Relaxed structures: P-31c Ti6O(0001) on Fm-3m CdF2(111)

4 cells of Ti6O(0001) on 7 of CdF2(111), with [2-1-10] along [2-31]; the film is strained by −1.3% and −1.3% in the plane and +0.7% along its normal. The learned potential PET-MAD placed the film on the substrate, for up to three pairs of terminations. DFT then relaxed up to 6 Å on each side of the interface, with the rest of the substrate held and the rest of the film rigid, and the same atoms of each slab alone.

The interface (42 Cd, 84 F, 12 O and 72 Ti atoms), relaxed in r2SCAN+rVV10:
210
Lattice="-1.9016 9.8809 0 -7.6063 -6.5872 0 0 0 46.08" pbc="T T F"
F -7.605 -6.583 7.086
F -5.703 -3.29 7.086
F -7.605 0.004 7.086
F -3.802 0.004 7.086
F -5.703 3.297 7.086
F -1.9 3.297 7.086
F -3.802 6.591 7.086
Cd -7.603 -2.193 7.864
Cd -3.8 -2.193 7.864
Cd -5.701 1.1 7.864
Cd -1.898 1.1 7.864
Cd -7.603 4.394 7.864
Cd -3.8 4.394 7.864
Cd -1.898 7.687 7.864
F -7.604 -4.39 8.66
F -5.703 -1.096 8.66
F -1.899 -1.096 8.66
F -7.604 2.197 8.66
F -3.801 2.197 8.66
F -5.703 5.491 8.66
F -1.899 5.491 8.66
F -7.605 -2.195 10.204
F -3.802 -2.195 10.204
F -5.704 1.099 10.204
F -1.901 1.099 10.204
F -7.605 4.393 10.204
F -3.802 4.393 10.204
F -1.901 7.686 10.204
Cd -7.606 -4.391 10.966
Cd -5.704 -1.098 10.966
Cd -1.901 -1.098 10.966
Cd -7.606 2.196 10.966
Cd -3.803 2.196 10.966
Cd -5.704 5.49 10.966
Cd -1.901 5.489 10.966
F -5.705 -3.294 11.749
F -7.607 0 11.749
F -3.804 0 11.749
F 0 0 11.749
F -5.705 3.293 11.749
F -1.902 3.293 11.749
F -3.804 6.587 11.749
F -7.606 -4.391 13.288
F -5.705 -1.098 13.288
F -1.902 -1.098 13.288
F -7.606 2.196 13.288
F -3.803 2.196 13.288
F -5.705 5.489 13.288
F -1.902 5.489 13.288
Cd -5.705 -3.294 14.064
Cd -7.606 0 14.064
Cd -3.803 0 14.064
Cd 0 0 14.064
Cd -5.705 3.294 14.064
Cd -1.902 3.294 14.064
Cd -3.803 6.587 14.064
F -7.606 -2.196 14.841
F -3.803 -2.196 14.841
F -5.705 1.098 14.841
F -1.902 1.098 14.841
F -7.606 4.392 14.841
F -3.803 4.391 14.841
F -1.902 7.685 14.841
F -5.705 -3.294 16.393
F -7.606 0 16.393
F -3.803 0 16.393
F 0 0 16.393
F -5.705 3.294 16.393
F -1.902 3.294 16.393
F -3.803 6.587 16.393
Cd -7.606 -2.196 17.169
Cd -3.803 -2.196 17.169
Cd -5.705 1.098 17.169
Cd -1.902 1.098 17.169
Cd -7.606 4.392 17.169
Cd -3.803 4.391 17.169
Cd -1.902 7.685 17.169
F -7.606 -4.391 17.946
F -5.705 -1.098 17.946
F -1.902 -1.098 17.946
F -7.606 2.196 17.946
F -3.803 2.196 17.946
F -5.705 5.489 17.946
F -1.902 5.489 17.946
F -1.908 7.763 19.438
F -3.861 -2.228 19.545
F -5.675 1.055 19.526
F -7.533 4.469 19.515
F -7.624 -2.258 19.592
F -1.934 1.208 19.561
F -3.751 4.31 19.575
Cd -1.905 5.607 20.108
Cd -7.544 2.223 20.235
Cd -7.535 -4.38 20.255
Cd -5.715 -1.136 20.332
Cd -1.92 -1.036 20.276
Cd -3.857 2.146 20.272
Cd -5.651 5.473 20.348
F -7.673 0.067 20.946
F -9.414 3.291 20.878
F -3.737 6.675 20.957
F -3.797 -0.121 21.194
F -5.76 3.273 21.176
F -5.652 -3.351 21.36
F -1.996 4.48 21.947
F -1.109 1.939 22.153
F -3.716 2.185 22.468
F -5.982 -0.883 22.633
F -1.682 -1.075 22.709
F -5.239 5.492 22.675
F -7.716 2.268 22.777
Cd -7.554 -6.272 23.083
Cd -8.039 -0.096 23.185
Cd -3.186 6.365 23.155
Cd -4.955 -2.843 23.524
Cd -3.752 0.066 23.529
Cd -5.557 3.019 23.564
Cd -2.116 3.281 23.795
F -7.078 -4.037 23.958
F -7.067 -1.847 24.992
F -6.25 0.471 24.959
F -1.2 0.527 25.087
F -7.961 4.172 25.15
F -4.128 7.681 25.132
F -9.008 1.808 25.18
F -5.149 5.11 25.153
Ti -6.568 -3.752 25.891
Ti -5.531 -1.084 26.206
Ti -4.608 1.567 26.19
Ti -8.536 -1.721 26.34
Ti -2.694 -0.521 26.284
Ti -3.633 4.291 26.268
Ti -5.571 6.67 26.339
Ti -7.402 1.18 26.424
Ti -1.759 2.183 26.391
Ti -6.426 3.892 26.41
Ti -2.602 7.152 26.377
Ti -9.265 3.351 26.503
Ti -6.724 -2.185 28.446
Ti -7.73 -4.87 28.549
Ti -3.94 -1.611 28.537
Ti -2.956 1.117 28.537
Ti -4.867 3.254 28.531
Ti -6.85 5.541 28.497
Ti -3.916 5.985 28.496
Ti -8.671 -0.011 28.561
Ti -5.804 0.567 28.55
Ti -7.699 2.733 28.633
Ti -2.069 3.864 28.583
Ti -3.018 8.83 28.561
O -5.182 -2.72 29.76
O -1.381 0.589 29.79
O -6.122 2.207 29.806
O -2.337 5.514 29.789
Ti -6.443 -3.804 31.003
Ti -8.367 -1.625 31.035
Ti -5.5 -1.094 31.014
Ti -2.651 -0.509 31.03
Ti -7.389 1.127 31.049
Ti -4.555 1.676 31.031
Ti -1.692 2.205 31.041
Ti -9.327 3.328 31.032
Ti -6.432 3.862 31.033
Ti -3.598 4.431 31.037
Ti -5.52 6.62 31.016
Ti -2.644 7.147 31.02
Ti -7.708 -4.92 33.293
Ti -6.779 -2.163 33.291
Ti -3.905 -1.626 33.293
Ti -8.659 0.02 33.293
Ti -5.828 0.556 33.292
Ti -2.975 1.131 33.291
Ti -7.729 2.777 33.291
Ti -4.856 3.314 33.293
Ti -2.025 3.85 33.292
Ti -6.779 5.497 33.292
Ti -3.926 6.071 33.291
Ti -2.976 8.79 33.292
O -7.089 -0.527 34.535
O -3.286 2.766 34.535
O -8.04 4.413 34.535
O -4.237 7.707 34.535
Ti -6.451 -3.836 35.758
Ti -8.348 -1.62 35.758
Ti -5.518 -1.073 35.761
Ti -2.648 -0.543 35.758
Ti -7.402 1.104 35.758
Ti -4.545 1.674 35.758
Ti -1.715 2.221 35.761
Ti -9.299 3.321 35.758
Ti -6.469 3.867 35.761
Ti -3.598 4.398 35.758
Ti -5.496 6.614 35.758
Ti -2.666 7.161 35.761
Ti -7.758 -4.949 37.995
Ti -6.733 -2.193 38
Ti -3.955 -1.655 37.995
Ti -8.709 -0.009 37.995
Ti -5.827 0.617 37.998
Ti -2.93 1.101 38
Ti -7.684 2.748 38
Ti -4.906 3.285 37.995
Ti -2.024 3.91 37.998
Ti -6.778 5.557 37.998
Ti -3.881 6.041 38
Ti -2.975 8.851 37.998
O -5.188 -2.724 39.015
O -1.385 0.57 39.015
O -6.139 2.217 39.015
O -2.336 5.51 39.015

The strained slab of P-31c Ti6O(0001) alone (12 O and 72 Ti atoms), relaxed in r2SCAN+rVV10:
84
Lattice="-1.9016 9.8809 0 -7.6063 -6.5872 0 0 0 25.92" pbc="T T F"
Ti -6.471 -3.822 6.618
Ti -8.345 -1.623 6.614
Ti -5.506 -1.057 6.628
Ti -2.668 -0.529 6.619
Ti -7.421 1.121 6.62
Ti -4.542 1.672 6.612
Ti -1.706 2.239 6.628
Ti -9.296 3.319 6.614
Ti -6.462 3.882 6.628
Ti -3.616 4.413 6.62
Ti -5.492 6.615 6.615
Ti -2.656 7.177 6.627
Ti -7.743 -4.925 8.806
Ti -6.756 -2.176 8.804
Ti -3.939 -1.631 8.808
Ti -8.693 0.015 8.806
Ti -5.831 0.607 8.803
Ti -2.953 1.118 8.804
Ti -7.708 2.765 8.806
Ti -4.89 3.309 8.805
Ti -2.028 3.9 8.804
Ti -6.782 5.548 8.803
Ti -3.904 6.058 8.805
Ti -2.979 8.841 8.803
O -5.194 -2.711 10.065
O -1.391 0.582 10.065
O -6.144 2.229 10.065
O -2.341 5.523 10.066
Ti -6.457 -3.796 11.309
Ti -8.381 -1.611 11.311
Ti -5.506 -1.077 11.308
Ti -2.654 -0.503 11.309
Ti -7.407 1.144 11.309
Ti -4.578 1.682 11.31
Ti -1.703 2.216 11.308
Ti -9.332 3.329 11.31
Ti -6.456 3.863 11.308
Ti -3.604 4.438 11.309
Ti -5.529 6.623 11.311
Ti -2.653 7.157 11.308
Ti -7.715 -4.91 13.569
Ti -6.785 -2.153 13.567
Ti -3.912 -1.616 13.569
Ti -8.666 0.031 13.569
Ti -5.835 0.567 13.568
Ti -2.982 1.141 13.567
Ti -7.736 2.788 13.567
Ti -4.862 3.324 13.569
Ti -2.032 3.86 13.568
Ti -6.786 5.507 13.568
Ti -3.933 6.081 13.567
Ti -2.983 8.801 13.568
O -7.096 -0.517 14.811
O -3.293 2.776 14.811
O -8.047 4.423 14.811
O -4.244 7.717 14.811
Ti -6.458 -3.826 16.034
Ti -8.355 -1.609 16.034
Ti -5.525 -1.063 16.037
Ti -2.654 -0.532 16.034
Ti -7.408 1.114 16.034
Ti -4.552 1.684 16.034
Ti -1.722 2.231 16.037
Ti -9.305 3.331 16.034
Ti -6.476 3.878 16.037
Ti -3.605 4.408 16.034
Ti -5.502 6.625 16.034
Ti -2.673 7.171 16.037
Ti -7.765 -4.939 18.271
Ti -6.74 -2.183 18.276
Ti -3.962 -1.645 18.271
Ti -8.716 0.002 18.271
Ti -5.834 0.627 18.273
Ti -2.937 1.111 18.276
Ti -7.691 2.758 18.276
Ti -4.913 3.295 18.271
Ti -2.031 3.921 18.273
Ti -6.785 5.567 18.273
Ti -3.888 6.051 18.276
Ti -2.982 8.861 18.273
O -5.195 -2.714 19.291
O -1.392 0.58 19.291
O -6.146 2.227 19.291
O -2.342 5.521 19.291

The interface (42 Cd, 84 F, 12 O and 72 Ti atoms), relaxed in r2SCAN+rVV10:
210
Lattice="-1.9016 9.8809 0 -7.6063 -6.5872 0 0 0 44.8" pbc="T T F"
F -7.605 -6.583 6.853
F -5.703 -3.29 6.853
F -7.605 0.004 6.853
F -3.802 0.004 6.853
F -5.703 3.297 6.853
F -1.9 3.297 6.853
F -3.802 6.591 6.853
Cd -7.603 -2.193 7.631
Cd -3.8 -2.193 7.631
Cd -5.701 1.1 7.631
Cd -1.898 1.1 7.631
Cd -7.603 4.394 7.631
Cd -3.8 4.394 7.631
Cd -1.898 7.687 7.631
F -7.604 -4.39 8.427
F -5.703 -1.096 8.427
F -1.899 -1.096 8.427
F -7.604 2.197 8.427
F -3.801 2.197 8.427
F -5.703 5.491 8.427
F -1.899 5.491 8.427
F -7.605 -2.195 9.97
F -3.802 -2.195 9.97
F -5.704 1.099 9.97
F -1.901 1.099 9.97
F -7.605 4.393 9.97
F -3.802 4.393 9.97
F -1.901 7.686 9.97
Cd -7.606 -4.391 10.733
Cd -5.704 -1.098 10.733
Cd -1.901 -1.098 10.733
Cd -7.606 2.196 10.733
Cd -3.803 2.196 10.733
Cd -5.704 5.49 10.733
Cd -1.901 5.489 10.733
F -5.705 -3.294 11.515
F -7.607 0 11.515
F -3.804 0 11.515
F 0 0 11.515
F -5.705 3.293 11.515
F -1.902 3.293 11.515
F -3.804 6.587 11.515
F -7.606 -4.391 13.054
F -5.705 -1.098 13.054
F -1.902 -1.098 13.054
F -7.606 2.196 13.054
F -3.803 2.196 13.054
F -5.705 5.489 13.054
F -1.902 5.489 13.054
Cd -5.705 -3.294 13.831
Cd -7.606 0 13.831
Cd -3.803 0 13.831
Cd 0 0 13.831
Cd -5.705 3.294 13.831
Cd -1.902 3.294 13.831
Cd -3.803 6.587 13.831
F -7.606 -2.196 14.607
F -3.803 -2.196 14.607
F -5.705 1.098 14.607
F -1.902 1.098 14.607
F -7.606 4.392 14.607
F -3.803 4.391 14.607
F -1.902 7.685 14.607
F -5.705 -3.294 16.16
F -7.606 0 16.16
F -3.803 0 16.16
F 0 0 16.16
F -5.705 3.294 16.16
F -1.902 3.294 16.16
F -3.803 6.587 16.16
Cd -7.606 -2.196 16.936
Cd -3.803 -2.196 16.936
Cd -5.705 1.098 16.936
Cd -1.902 1.098 16.936
Cd -7.606 4.392 16.936
Cd -3.803 4.391 16.936
Cd -1.902 7.685 16.936
F -7.606 -4.391 17.712
F -5.705 -1.098 17.712
F -1.902 -1.098 17.712
F -7.606 2.196 17.712
F -3.803 2.196 17.712
F -5.705 5.489 17.712
F -1.902 5.489 17.712
F -7.564 -2.186 19.253
F -3.801 -2.208 19.271
F -5.676 1.097 19.283
F -1.918 1.158 19.254
F -7.549 4.338 19.298
F -3.796 4.375 19.336
F -1.888 7.672 19.265
Cd -1.907 -1.091 19.94
Cd -7.586 -4.425 19.985
Cd -5.657 -1.09 20.022
Cd -1.886 5.499 20.008
Cd -7.583 2.202 20.065
Cd -3.8 2.211 20.101
Cd -5.658 5.425 20.068
F -5.682 -3.36 20.692
F -7.591 -0.006 20.73
F -0.084 -0.015 20.75
F -3.709 0.03 20.794
F -1.759 3.35 20.812
F -3.797 6.661 20.835
F -5.688 3.161 21.01
F -7.178 -2.036 22.484
F -4.076 -1.936 22.517
F -7.931 2.178 22.478
F -5.599 5.309 22.46
F -7.487 -4.734 22.634
F -3.38 2.363 22.564
F -2.088 5.618 22.581
F -5.553 0.65 22.712
Cd -5.585 -3.479 22.905
Cd -7.666 0.04 22.965
Cd -1.479 3.45 23.047
Cd -0.486 -0.387 23.089
Cd -3.402 0.131 23.095
Cd -4 6.916 23.095
Cd -5.65 3.005 23.464
F -5.773 -4.339 24.979
F -6.791 0.464 25.044
F -1.05 1.692 25.044
F -2.813 3.836 24.977
F -1.884 6.606 25.035
F -4.844 -1.696 25.052
O -4.77 6.114 25.125
O -7.701 -2.224 25.232
O -3.794 1.024 25.175
O -8.67 2.723 25.169
Ti -7.044 2.232 26.224
Ti -4.187 2.691 26.213
Ti -6.011 4.925 26.2
Ti -7.026 -5.536 26.291
Ti -3.216 -2.233 26.322
Ti -5.09 0.001 26.306
Ti -2.295 0.543 26.344
Ti -3.244 5.505 26.287
Ti -2.242 8.257 26.328
Ti -6.13 -2.733 26.353
Ti -7.982 -0.618 26.379
Ti -1.294 3.306 26.388
Ti -7.32 -3.872 28.546
Ti -4.474 -3.35 28.497
Ti -6.378 -1.087 28.549
Ti -3.522 -0.588 28.529
Ti -0.698 0.001 28.533
Ti -8.245 1.122 28.514
Ti -5.451 1.634 28.487
Ti -2.639 2.199 28.52
Ti -7.334 3.861 28.48
Ti -4.463 4.369 28.474
Ti -3.519 7.147 28.521
Ti -1.667 4.937 28.557
O -5.738 -4.404 29.765
O -1.945 -1.108 29.771
O -6.697 0.551 29.768
O -2.911 3.831 29.77
Ti -7.011 -5.482 31.015
Ti -6.058 -2.767 31.016
Ti -3.208 -2.188 31.015
Ti -7.962 -0.541 31.015
Ti -5.133 -0.008 31.016
Ti -2.255 0.527 31.016
Ti -7.008 2.174 31.016
Ti -4.159 2.753 31.015
Ti -1.33 3.285 31.016
Ti -6.084 4.932 31.016
Ti -3.205 5.467 31.016
Ti -2.281 8.226 31.016
Ti -7.344 -3.836 33.275
Ti -4.466 -3.3 33.274
Ti -6.392 -1.12 33.274
Ti -3.541 -0.543 33.275
Ti -0.663 -0.006 33.274
Ti -8.295 1.104 33.275
Ti -5.417 1.641 33.274
Ti -2.589 2.174 33.274
Ti -7.343 3.821 33.274
Ti -4.492 4.398 33.275
Ti -1.614 4.934 33.274
Ti -3.54 7.114 33.274
O -7.652 -2.201 34.516
O -3.849 1.093 34.516
O -8.603 2.739 34.516
O -4.8 6.033 34.516
Ti -7.015 -5.513 35.732
Ti -6.082 -2.749 35.733
Ti -3.212 -2.219 35.732
Ti -7.966 -0.572 35.732
Ti -5.102 0.005 35.735
Ti -2.279 0.545 35.733
Ti -7.032 2.192 35.733
Ti -4.163 2.721 35.732
Ti -1.299 3.299 35.735
Ti -6.053 4.945 35.735
Ti -3.229 5.485 35.733
Ti -2.25 8.239 35.735
Ti -7.326 -3.862 37.944
Ti -4.486 -3.301 37.948
Ti -6.371 -1.101 37.942
Ti -3.523 -0.569 37.944
Ti -0.683 -0.007 37.948
Ti -8.277 1.078 37.944
Ti -5.437 1.64 37.948
Ti -2.568 2.192 37.942
Ti -7.322 3.839 37.942
Ti -4.474 4.372 37.944
Ti -1.634 4.934 37.948
Ti -3.519 7.133 37.942

The strained slab of P-31c Ti6O(0001) alone (12 O and 72 Ti atoms), relaxed in r2SCAN+rVV10:
84
Lattice="-1.9016 9.8809 0 -7.6063 -6.5872 0 0 0 25.92" pbc="T T F"
O -7.599 -2.204 6.633
O -3.796 1.092 6.635
O -8.549 2.738 6.634
O -4.747 6.032 6.634
Ti -6.971 -5.529 7.634
Ti -6.051 -2.733 7.637
Ti -3.168 -2.235 7.634
Ti -7.923 -0.59 7.632
Ti -5.041 0.019 7.635
Ti -2.248 0.561 7.637
Ti -7.001 2.207 7.638
Ti -4.119 2.705 7.635
Ti -1.238 3.311 7.635
Ti -5.991 4.959 7.635
Ti -3.198 5.502 7.637
Ti -2.188 8.252 7.633
Ti -7.271 -3.845 9.865
Ti -4.446 -3.316 9.861
Ti -6.349 -1.088 9.862
Ti -3.468 -0.551 9.866
Ti -0.642 -0.024 9.861
Ti -8.223 1.094 9.864
Ti -5.397 1.624 9.862
Ti -2.545 2.206 9.864
Ti -7.299 3.853 9.863
Ti -4.419 4.389 9.865
Ti -1.593 4.917 9.86
Ti -3.496 7.146 9.863
O -5.705 -4.397 11.112
O -1.902 -1.103 11.112
O -6.656 0.543 11.112
O -2.852 3.837 11.112
Ti -6.967 -5.478 12.354
Ti -6.013 -2.763 12.354
Ti -3.164 -2.185 12.354
Ti -7.917 -0.538 12.354
Ti -5.089 -0.005 12.354
Ti -2.21 0.53 12.354
Ti -6.964 2.177 12.354
Ti -4.114 2.756 12.354
Ti -1.286 3.288 12.354
Ti -6.04 4.935 12.354
Ti -3.161 5.471 12.354
Ti -2.237 8.229 12.354
Ti -7.3 -3.833 14.613
Ti -4.422 -3.296 14.612
Ti -6.348 -1.116 14.612
Ti -3.497 -0.539 14.613
Ti -0.619 -0.003 14.612
Ti -8.251 1.107 14.613
Ti -5.373 1.644 14.612
Ti -2.545 2.177 14.612
Ti -7.298 3.824 14.612
Ti -4.448 4.401 14.613
Ti -1.569 4.938 14.612
Ti -3.495 7.118 14.612
O -7.608 -2.198 15.855
O -3.805 1.096 15.855
O -8.559 2.743 15.855
O -4.756 6.036 15.855
Ti -6.971 -5.51 17.07
Ti -6.037 -2.745 17.071
Ti -3.168 -2.216 17.07
Ti -7.922 -0.569 17.07
Ti -5.058 0.008 17.073
Ti -2.234 0.548 17.071
Ti -6.988 2.195 17.071
Ti -4.119 2.725 17.07
Ti -1.255 3.302 17.073
Ti -6.009 4.949 17.073
Ti -3.185 5.489 17.071
Ti -2.206 8.242 17.073
Ti -7.282 -3.859 19.283
Ti -4.442 -3.297 19.286
Ti -6.327 -1.098 19.28
Ti -3.479 -0.566 19.283
Ti -0.639 -0.004 19.286
Ti -8.233 1.081 19.283
Ti -5.393 1.643 19.286
Ti -2.524 2.196 19.28
Ti -7.278 3.842 19.28
Ti -4.429 4.375 19.283
Ti -1.59 4.937 19.286
Ti -3.475 7.136 19.28
